Relaxed structures: amorphous In54Sn29Zr17 oxide

A learned potential made each cell by melting and quenching, and DFT then relaxed it at 0 K.

A cell of the glass, with its volume free (In20O64Sn11Zr6), relaxed in r2SCAN+rVV10:
101
Lattice="10.9762 0 0 0 10.9762 0 0 0 10.9762" pbc="T T T"
In 7.099 9.126 0.069
Sn 7.746 5.224 0.244
O 3.3 5.605 0.314
O 5.918 6.001 0.389
In 3.797 10.121 0.503
O 1.602 3.12 0.606
O 10.401 5.179 0.582
O 3.365 1.127 0.967
In 8.689 1.495 1.021
In 9.989 7.395 0.963
O 4.658 3.248 1.411
O 5.564 9.465 1.41
In 0.635 10.628 1.38
In 2.11 7.664 1.665
Sn 4.657 5.282 1.814
O 8.628 5.89 2.03
O 8.111 9.069 2.034
O 6.849 1.148 2.144
O 0.095 8.672 2.117
Zr 2.708 2.628 2.197
O 2.602 9.676 2.363
O 9.826 0.25 2.484
O 9.55 2.802 2.533
Sn 10.375 4.62 2.528
O 3.907 7.046 2.643
O 1.015 5.971 2.814
O 1.48 1.033 2.869
Sn 6.68 10.262 2.892
O 6.256 4.731 2.97
In 5.846 2.656 3.237
O 3.419 4.391 3.254
O 0.921 3.446 3.543
In 9.63 9.382 3.585
Sn 10.681 1.57 3.774
O 3.966 1.679 3.827
In 7.676 6.065 3.886
O 4.939 10.109 3.937
Zr 2.92 10.885 4.071
Sn 4.514 8.135 4.203
O 9.491 4.904 4.365
Sn 1.974 4.996 4.441
O 6.407 7.608 4.363
O 9.212 7.615 4.55
O 7.88 10.412 4.501
O 0.194 10.518 4.601
O 7.189 2.401 4.849
O 2.861 9.002 5.039
O 10.024 2.002 5.544
O 4.044 6.705 5.63
Sn 8.717 3.539 5.713
O 1.236 6.359 5.727
O 2.096 0.781 5.872
O 7.258 5.152 5.92
In 10.016 6.61 6.119
O 2.268 3.873 6.168
In 7.776 9.473 6.309
In 6.132 6.88 6.501
O 5.679 8.916 6.538
In 6.518 1.438 6.559
Sn 0.489 10.633 6.57
Sn 2.664 7.78 6.694
O 5.066 3.14 6.825
O 4.639 0.559 6.903
Zr 3.293 2.166 6.903
O 10.008 4.55 6.937
O 8.159 7.566 7.078
O 0.953 8.746 7.105
O 9.561 10.262 7.101
O 7.825 2.915 7.481
In 1.162 5.083 7.58
O 7.139 10.856 7.851
Zr 6.269 4.231 8.053
O 10.779 6.687 8.137
O 5.321 5.983 8.18
O 3.329 9.068 8.168
Sn 5.169 9.995 8.214
O 2.491 6.601 8.409
O 0.791 10.92 8.53
O 10.074 1.818 8.637
O 2.908 2.227 8.85
In 9.424 3.702 8.932
In 9.027 7.332 8.907
O 8.023 5.282 9.147
Zr 9.461 10.949 9.094
O 0.616 3.969 9.22
Zr 1.376 8.765 9.349
O 5.95 8.486 9.42
O 5.721 3.422 9.675
O 10.17 9.038 9.683
In 1.026 1.812 9.769
In 4.421 6.892 9.811
O 4.874 0.098 9.887
In 4.473 2.077 10.454
O 8.055 10.933 10.574
O 1.74 10.23 10.681
In 1.364 5.102 10.803
O 8.27 7.296 10.814
O 3.217 8.236 10.794
O 8.362 3.337 10.934
O 0.871 7.261 10.869
O 10.539 0.871 10.968

A cell of the glass, with its volume free (In20O64Sn10Zr7), relaxed in r2SCAN+rVV10:
101
Lattice="10.9989 0 0 0 10.9989 0 0 0 10.9989" pbc="T T T"
O 4.752 4.448 0.173
O 2.751 0.033 0.385
Sn 1.035 1.028 0.425
O 10.049 5.529 0.45
O 2.483 6.002 0.626
O 7.177 5.446 0.656
O 1.218 8.302 0.69
O 5.971 2.329 0.783
O 2.691 2.642 0.765
O 5.646 10.631 0.897
Zr 10.284 9.237 1.267
O 0.233 2.682 1.439
In 7.456 1.021 1.519
O 5.021 6.924 1.644
O 8.636 10.329 1.707
O 0.384 0.036 2.071
In 5.336 3.918 2.183
In 7.054 6.881 2.363
Sn 3.132 6.942 2.458
O 8.559 2.583 2.567
O 3.065 8.973 2.615
O 8.976 7.827 2.716
In 2.338 3.139 2.761
In 4.939 10.037 2.84
O 3.571 4.893 2.937
Sn 10.475 1.773 3.076
O 4.364 2.367 3.214
O 0.209 8.888 3.179
O 6.782 4.926 3.343
O 6.669 0.3 3.412
O 1.447 6.35 3.515
O 6.339 8.569 3.568
O 1.484 1.44 3.712
Zr 1.691 10.355 3.735
In 8.208 9.664 3.758
Sn 8.476 4.019 3.988
Zr 10.72 7.16 3.997
O 10.498 3.5 4.138
O 9.561 0.489 4.207
O 4.125 7.004 4.313
O 3.65 10.878 4.257
O 9.227 5.782 4.491
O 2.337 3.524 4.87
Zr 3.534 5.214 5.117
Zr 3.871 1.858 5.174
In 7.102 1.043 5.326
O 8.068 2.818 5.517
In 5.64 7.833 5.537
O 0.83 10.222 5.522
O 7.734 7.756 5.797
O 8.156 10.352 5.801
O 4.716 3.755 5.872
In 0.59 3.907 5.939
O 10.672 7.517 5.995
In 10.148 0.479 6.22
O 5.341 0.983 6.234
O 2.026 5.504 6.539
Sn 8.969 6.36 6.527
O 2.87 0.953 6.65
O 7.434 5.045 6.693
O 4.616 6.319 6.706
O 0.354 2.088 6.839
O 2.867 8.56 6.891
O 10.004 4.658 7.01
O 5.738 9.107 7.185
In 0.795 9.046 7.298
In 4.113 10.416 7.344
Sn 8.391 3.436 7.537
In 7.942 9.147 7.495
In 5.564 4.696 7.643
O 8.839 1.511 7.703
Sn 2.912 6.801 7.796
O 10.017 10.046 7.815
In 1.762 1.531 8.25
O 8.787 7.274 8.317
O 6.543 3.06 8.479
O 1.938 10.421 8.629
O 1.41 7.536 9.008
O 3.778 5.556 9.102
O 6.485 5.869 9.225
O 3.326 2.595 9.253
O 7.643 10.139 9.339
O 4.802 10.937 9.294
In 9.337 0.439 9.443
O 8.782 4.4 9.41
O 0.331 1.939 9.764
O 1.004 4.718 9.831
O 4.298 8.274 10.023
Zr 8.406 6.499 10.188
Sn 5.957 9.562 10.209
In 2.421 9.263 10.281
In 7.033 3.576 10.436
Sn 2.857 4.212 10.412
Zr 5.196 6.433 10.646
In 10.281 3.578 10.682
Sn 0.646 6.594 10.744
O 10.742 10.564 10.715
In 4.323 1.342 10.784
O 8.593 1.973 10.817
O 9.821 7.885 10.774
O 6.873 7.876 10.908

A cell of the glass, with its volume free (In20O64Sn11Zr6), relaxed in r2SCAN+rVV10:
101
Lattice="11.0042 0 0 0 11.0042 0 0 0 11.0042" pbc="T T T"
O 4.301 4.522 0.067
O 1.117 3.373 0.31
O 9.54 6.081 0.261
In 5.708 10.169 0.312
O 1.01 8.911 0.471
O 1.774 6.039 0.557
Sn 9.616 0.017 0.715
O 7.615 0.299 0.685
Sn 2.679 7.783 0.735
O 9.45 2.171 0.757
Sn 7.48 2.338 0.926
Zr 5.76 5.558 1.003
O 0.628 0.655 1.265
O 5.534 2.001 1.331
O 7.419 7.057 1.361
In 2.632 4.453 1.623
O 7.256 4.265 1.725
O 4.356 6.852 1.687
In 0.154 2.623 2.142
O 5.967 9.323 2.139
Zr 8.891 5.547 2.2
O 2.992 9.036 2.308
In 0.994 9.783 2.45
O 10.658 4.695 2.527
O 9.818 10.027 2.466
O 4.595 4.461 2.763
O 2.18 2.692 2.854
In 7.977 8.709 2.874
Sn 5.063 2.555 3.189
O 9.432 7.16 3.254
Zr 4.632 8.333 3.314
O 2.086 5.497 3.482
O 4.333 0.772 3.613
O 9.803 2.033 3.58
O 7.699 10.49 3.942
O 6.612 7.481 4.047
O 1.034 8.24 3.962
O 8.31 4.78 4.131
In 0.253 6.325 4.065
In 9.623 0.112 4.382
O 1.056 10.851 4.382
In 2.522 1.378 4.468
O 6.63 2.223 4.469
Zr 3.605 5.12 4.718
In 6.036 0.084 4.937
O 4.055 7.047 4.937
O 4.58 9.61 4.859
O 4.088 3.021 5.028
In 9.209 3.167 5.2
Sn 7.252 6.031 5.255
O 5.614 4.965 5.516
O 9.892 9.325 5.484
Zr 0.9 9.182 5.753
O 10.789 4.239 6.136
O 8.966 6.598 6.121
O 9.602 1.259 6.16
Sn 5.83 3.08 6.222
O 0.521 6.984 6.276
O 2.213 1.529 6.504
O 2.725 4.807 6.504
In 4.943 8.381 6.476
O 7.739 3.737 6.648
O 6.803 9.748 6.559
In 8.532 8.532 6.831
O 5.571 1.191 6.902
O 2.611 8.743 6.863
O 6.592 7.06 6.986
In 1.435 3.314 7.377
Sn 10.242 5.758 7.423
In 2.221 6.583 7.49
O 0.267 9.882 7.731
In 3.645 0.879 7.888
Sn 10.004 0.547 7.976
O 4.697 9.954 7.96
O 5.427 3.777 8.127
O 4.092 7.151 8.231
O 8.732 9.966 8.285
In 5.621 5.807 8.361
Zr 6.773 10.682 8.433
O 0.958 5.195 8.521
O 8.149 1.291 8.625
O 0.139 2.141 8.561
In 8.063 3.308 8.661
O 9.625 7.464 8.736
O 9.442 4.728 8.937
Sn 3.161 9.072 8.887
O 2.961 2.49 9.128
O 1.601 7.817 9.247
O 2.407 10.867 9.305
Sn 10.933 8.959 9.607
O 5.396 0.682 9.808
O 6.814 9.059 9.822
O 10.6 0.018 9.956
In 4.837 2.766 10.063
O 6.618 6.143 10.116
In 1.318 1.447 10.246
O 6.876 3.278 10.311
Sn 8.159 7.484 10.437
In 0.147 5.064 10.474
O 4.027 8.814 10.672
O 9.385 8.991 10.989

A cell of the glass, with its volume free (In20O64Sn10Zr7), relaxed in r2SCAN+rVV10:
101
Lattice="10.9741 0 0 0 10.9741 0 0 0 10.9741" pbc="T T T"
O 2.624 2.505 0.499
In 9.499 4.866 0.495
In 6.272 6.45 0.527
O 1.611 6.813 0.649
O 9.706 8.49 0.604
In 0.73 8.674 0.662
O 6.524 1.054 0.788
Zr 4.384 3.564 1.095
In 8.498 1.764 1.206
Sn 1.43 1.066 1.266
O 10.614 1.84 1.395
O 6.051 4.598 1.472
O 8.207 6.333 1.54
O 7.334 9.344 1.493
O 0.238 4.681 1.553
O 1.201 10.181 2.041
O 8.767 3.619 2.166
O 4.788 1.948 2.409
O 3.307 4.671 2.373
Sn 8.775 8.12 2.44
In 1.593 5.939 2.504
Zr 6.086 10.964 2.557
O 4.085 10.376 2.721
O 5.193 6.889 2.751
O 7.811 0.874 3.11
O 1.77 1.853 3.083
In 10.848 3.293 3.053
O 10.763 7.388 3.24
O 2.375 7.922 3.191
In 7.812 5.057 3.309
O 9.736 9.702 3.259
Sn 4.291 8.492 3.467
Sn 3.524 1.357 3.864
In 4.569 5.2 3.905
Zr 0.788 9.151 3.894
O 6.186 9.327 3.918
O 8.122 7.121 4.109
O 1.037 4.785 4.177
Sn 9.111 0.232 4.47
O 10.189 1.891 4.468
O 6.321 4.364 4.478
O 9.364 4.485 4.792
O 5.292 0.783 4.852
O 3.839 3.054 4.973
O 2.599 0.019 5.124
In 10.576 6.18 5.177
O 10.913 10.456 5.323
In 7.084 8.322 5.525
O 4.075 8.394 5.472
In 5.999 2.646 5.573
O 3.485 5.808 5.577
O 1.09 8.102 5.71
O 8.506 9.856 5.842
O 7.924 1.709 5.861
In 2.244 4.067 5.876
Sn 9.622 2.942 6.16
In 4.31 10.368 6.226
O 0.695 2.811 6.427
In 1.076 0.785 6.492
O 1.046 5.631 6.683
O 9.572 7.131 6.79
Zr 2.689 7.219 6.762
In 10.343 9.014 7.016
O 6.112 9.853 7.114
O 6.044 3.746 7.322
O 6.768 7.273 7.27
In 7.918 0.077 7.519
O 9.805 1.316 7.619
O 9.214 4.259 7.652
O 2.771 1.018 7.819
O 3.649 9.136 7.947
O 0.853 10.115 7.875
O 3.133 3.851 7.956
O 4.333 6.667 8.209
In 8.357 6.491 8.419
O 6.921 1.491 8.624
Zr 4.841 4.731 8.617
In 0.38 5.118 8.566
Zr 5.655 8.343 8.629
O 8.908 9.468 8.566
O 1.781 6.81 8.698
In 7.634 3.43 8.765
Sn 2.431 10.327 9.056
Zr 2.685 2.429 9.395
O 0.791 3.232 9.356
O 6.757 5.203 9.511
In 10.33 1.634 9.643
O 9.885 5.961 9.745
O 6.332 10.021 9.764
O 7.353 7.685 9.946
Sn 5.656 0.91 10.014
O 4.847 2.863 9.955
O 3.76 0.47 10.113
O 1.183 0.647 10.214
Sn 3.03 6.959 10.242
O 8.879 3.068 10.408
O 2.33 8.949 10.43
O 3.812 5.081 10.489
Sn 8.214 9.47 10.525
O 4.842 7.716 10.605
O 9.043 0.31 10.702
